Relaxed structures: Cmcm ScSi(001) on Fd-3m LaNi2(110)

4 cells of ScSi(001) on 2 of LaNi2(110), with [1-10] along [1-10]; the film is strained by −0.2% and −4.8% in the plane and +2.1% along its normal. The learned potential PET-MAD placed the film on the substrate, for up to three pairs of terminations. DFT then relaxed up to 6 Å on each side of the interface, with the rest of the substrate held and the rest of the film rigid, and the same atoms of each slab alone.

The interface (20 La, 40 Ni, 28 Sc and 28 Si atoms), relaxed in r2SCAN+rVV10:
116
Lattice="5.1454 0 0 0 14.5535 0 0 0 38.4" pbc="T T F"
La 2.582 3.309 7.116
La 0.01 5.798 7.102
La 2.582 10.585 7.116
La 0.01 13.075 7.102
Ni 1.291 0.91 7.64
Ni 3.865 0.904 7.644
Ni 1.291 8.187 7.64
Ni 3.865 8.181 7.644
Ni 0.009 2.845 8.561
Ni 2.581 6.25 8.558
Ni 0.009 10.121 8.561
Ni 2.581 13.526 8.558
Ni 1.29 4.546 9.752
Ni 3.863 4.55 9.752
Ni 1.29 11.823 9.752
Ni 3.863 11.826 9.752
La 2.586 1.86 9.986
La 0.014 7.232 9.985
La 2.586 9.136 9.986
La 0.014 14.509 9.985
Ni 0.005 2.772 11.176
Ni 2.578 6.324 11.178
Ni 0.005 10.049 11.176
Ni 2.578 13.601 11.178
Ni 1.286 0.91 12.459
Ni 3.859 0.91 12.459
La 2.573 3.638 12.459
La 0 5.458 12.459
Ni 1.286 8.186 12.459
Ni 3.859 8.186 12.459
La 2.573 10.915 12.459
La 0 12.734 12.459
Ni 0.013 2.739 13.688
Ni 5.123 10.009 13.737
Ni 2.588 13.658 13.743
Ni 2.551 6.366 13.766
La 0.05 0.056 15.014
La 2.613 1.808 15.033
Ni 1.3 4.542 15.006
Ni 3.843 4.543 15.02
La 5.076 7.363 14.97
La 2.499 9.038 15.031
Ni 1.294 11.829 14.991
Ni 3.869 11.82 14.996
Ni 0.038 2.727 16.147
Ni 5.094 10.023 16.294
Ni 2.695 13.62 16.288
Ni 2.493 6.365 16.357
La 5.126 5.633 17.433
La 2.594 10.757 17.508
La 0.15 12.817 17.514
Ni 4.017 0.918 17.678
Ni 1.157 8.291 17.689
La 2.607 3.29 17.792
Ni 1.455 0.748 17.922
Ni 3.697 8.036 17.94
Ni 0.03 3.109 18.458
Ni 3.034 13.469 18.85
Ni 5.084 10.012 19.038
Ni 1.854 6.448 19.19
Si 0.03 7.874 19.846
Si 2.506 0.734 20.041
Si 1.253 4.308 20.139
Si 3.846 11.624 20.088
Sc 2.56 8.955 20.178
Sc 5.083 1.57 20.253
Sc 3.821 5.328 20.353
Sc 1.236 12.593 20.437
Sc 2.57 2.694 22.015
Sc 1.294 6.373 22.018
Si 3.858 7.414 22.01
Sc 0.013 9.961 21.959
Sc 3.834 13.633 22.018
Si 1.232 0.137 22.083
Si 5.11 3.744 22.072
Si 2.568 11.017 22.054
Si 2.707 0.692 23.917
Sc 0.053 1.745 23.926
Si 1.421 4.324 23.907
Sc 3.919 5.394 23.887
Si 0.142 7.971 23.897
Sc 2.649 9.013 23.872
Si 4.009 11.595 23.912
Sc 1.354 12.65 23.893
Si 1.238 0.139 25.767
Sc 2.604 2.701 25.768
Si 5.097 3.777 25.767
Sc 1.317 6.34 25.768
Si 3.811 7.415 25.767
Sc 0.031 9.978 25.768
Si 2.525 11.054 25.767
Sc 3.89 13.616 25.768
Si 2.677 0.672 27.608
Sc 0.025 1.737 27.611
Si 1.39 4.31 27.608
Sc 3.884 5.375 27.611
Si 0.104 7.949 27.608
Sc 2.598 9.014 27.611
Si 3.963 11.587 27.608
Sc 1.312 12.652 27.611
Si 1.243 0.133 29.482
Sc 2.589 2.703 29.489
Si 5.102 3.771 29.482
Sc 1.303 6.341 29.489
Si 3.815 7.409 29.482
Sc 0.017 9.979 29.489
Si 2.529 11.048 29.482
Sc 3.875 13.618 29.489
Sc 0.049 1.744 31.31
Sc 3.908 5.382 31.31
Sc 2.621 9.021 31.31
Sc 1.335 12.659 31.31
Si 2.539 0.609 31.398
Si 1.252 4.248 31.398
Si 5.111 7.886 31.398
Si 3.825 11.524 31.398

The strained slab of Cmcm ScSi(001) alone (28 Sc and 28 Si atoms), relaxed in r2SCAN+rVV10:
56
Lattice="5.1454 0 0 0 14.5535 0 0 0 25.6" pbc="T T F"
Si 2.559 0.607 7.125
Si 1.272 4.246 7.125
Si 5.131 7.884 7.125
Si 3.845 11.523 7.125
Sc 0.062 1.748 7.223
Sc 3.921 5.386 7.223
Sc 2.635 9.025 7.223
Sc 1.349 12.663 7.223
Si 1.274 0.137 9.043
Sc 2.599 2.702 9.046
Si 5.133 3.776 9.043
Sc 1.312 6.34 9.046
Si 3.846 7.414 9.043
Sc 0.026 9.979 9.046
Si 2.56 11.053 9.043
Sc 3.885 13.617 9.046
Si 2.721 0.683 10.94
Sc 0.064 1.74 10.93
Si 1.435 4.321 10.94
Sc 3.923 5.379 10.931
Si 0.149 7.96 10.94
Sc 2.637 9.017 10.931
Si 4.008 11.598 10.94
Sc 1.35 12.656 10.931
Si 1.258 0.142 12.801
Sc 2.623 2.704 12.803
Si 5.116 3.78 12.801
Sc 1.337 6.342 12.803
Si 3.83 7.418 12.801
Sc 0.05 9.981 12.803
Si 2.544 11.057 12.801
Sc 3.909 13.619 12.803
Si 2.696 0.675 14.643
Sc 0.045 1.74 14.646
Si 1.41 4.313 14.643
Sc 3.904 5.378 14.646
Si 0.123 7.951 14.643
Sc 2.617 9.016 14.646
Si 3.982 11.59 14.643
Sc 1.331 12.655 14.646
Si 1.262 0.135 16.516
Sc 2.608 2.705 16.523
Si 5.121 3.774 16.516
Sc 1.322 6.344 16.523
Si 3.835 7.412 16.516
Sc 0.036 9.982 16.523
Si 2.548 11.05 16.516
Sc 3.895 13.621 16.523
Sc 0.068 1.747 18.344
Sc 3.927 5.385 18.344
Sc 2.641 9.023 18.344
Sc 1.354 12.662 18.344
Si 2.558 0.612 18.433
Si 1.272 4.251 18.433
Si 5.131 7.889 18.433
Si 3.845 11.527 18.433

The interface (20 La, 40 Ni, 28 Sc and 28 Si atoms), relaxed in r2SCAN+rVV10:
116
Lattice="5.1454 0 0 0 14.5535 0 0 0 38.4" pbc="T T F"
Ni 0.003 2.764 6.844
Ni 2.58 6.356 6.848
Ni 0.003 10.04 6.844
Ni 2.58 13.633 6.848
La 2.574 2.178 6.888
La 0.003 6.934 6.895
La 2.574 9.455 6.888
La 0.003 14.211 6.895
Ni 1.288 4.556 7.89
Ni 3.858 4.553 7.889
Ni 1.288 11.833 7.89
Ni 3.858 11.83 7.889
Ni 0 2.61 9.111
Ni 2.571 6.485 9.116
Ni 0 9.887 9.111
Ni 2.571 13.762 9.116
La 2.577 3.519 10.192
La 0.003 5.572 10.195
La 2.577 10.796 10.192
La 0.003 12.849 10.195
Ni 1.283 0.911 10.271
Ni 3.858 0.909 10.273
Ni 1.283 8.188 10.271
Ni 3.858 8.186 10.273
Ni 0 2.729 11.562
Ni 2.573 6.367 11.562
Ni 0 10.005 11.562
Ni 2.573 13.644 11.562
La 0 0 12.849
La 2.573 1.819 12.849
Ni 1.286 4.548 12.849
Ni 3.859 4.548 12.849
La 0 7.277 12.849
La 2.573 9.096 12.849
Ni 1.286 11.825 12.849
Ni 3.859 11.825 12.849
Ni 0.033 2.769 14.118
Ni 2.514 6.385 14.06
Ni 5.128 10.05 14.079
Ni 2.641 13.662 14.111
La 2.533 3.752 15.315
Ni 1.484 0.907 15.426
Ni 4.05 0.958 15.417
Ni 3.65 8.18 15.376
Ni 1.089 8.267 15.358
La 2.621 10.969 15.373
La 0.069 12.789 15.473
La 5.062 5.587 15.69
Ni 2.249 6.528 16.511
Ni 4.775 9.908 16.526
Ni 0.264 2.698 16.599
Ni 2.853 13.737 16.617
La 3.111 2.147 17.918
La 1.647 9.663 18.027
Ni 1.801 12.232 18.15
Ni 1.916 4.67 18.213
La 0.375 14.388 18.206
Ni 4.709 4.358 18.346
Ni 4.293 11.643 18.265
La 3.759 7.048 18.417
Si 3.201 4.578 20.188
Si 0.447 11.955 20.185
Sc 3.006 13.061 20.346
Sc 0.639 5.678 20.41
Si 4.127 1.092 20.504
Si 1.724 8.256 20.487
Sc 4.3 9.483 20.515
Sc 1.518 2.257 20.593
Sc 0.346 14.012 22.25
Si 2.821 0.518 22.334
Sc 4.242 3.114 22.35
Sc 3.021 6.684 22.281
Si 0.337 7.758 22.308
Sc 1.67 10.392 22.279
Si 4.204 11.478 22.268
Si 1.664 4.171 22.36
Sc 4.302 9.421 24.141
Si 4.34 1.058 24.178
Sc 1.696 2.142 24.195
Si 3.1 4.721 24.204
Sc 0.452 5.779 24.194
Si 1.805 8.341 24.171
Si 0.502 11.998 24.163
Sc 2.998 13.045 24.17
Si 2.9 0.532 26.046
Sc 4.266 3.094 26.047
Si 1.614 4.17 26.046
Sc 2.979 6.733 26.047
Si 0.328 7.809 26.046
Sc 1.693 10.371 26.047
Si 4.187 11.447 26.046
Sc 0.407 14.009 26.047
Si 4.339 1.065 27.887
Sc 1.688 2.13 27.89
Si 3.053 4.703 27.887
Sc 0.401 5.768 27.89
Si 1.766 8.342 27.887
Sc 4.26 9.407 27.89
Si 0.48 11.98 27.887
Sc 2.974 13.045 27.89
Si 2.905 0.526 29.76
Sc 4.251 3.096 29.767
Si 1.618 4.164 29.76
Sc 2.965 6.734 29.767
Si 0.332 7.803 29.76
Sc 1.679 10.373 29.767
Si 4.191 11.441 29.76
Sc 0.392 14.011 29.767
Sc 1.711 2.137 31.589
Sc 0.425 5.775 31.589
Sc 4.284 9.414 31.589
Sc 2.997 13.052 31.589
Si 4.201 1.003 31.677
Si 2.915 4.641 31.677
Si 1.628 8.28 31.677
Si 0.342 11.918 31.677
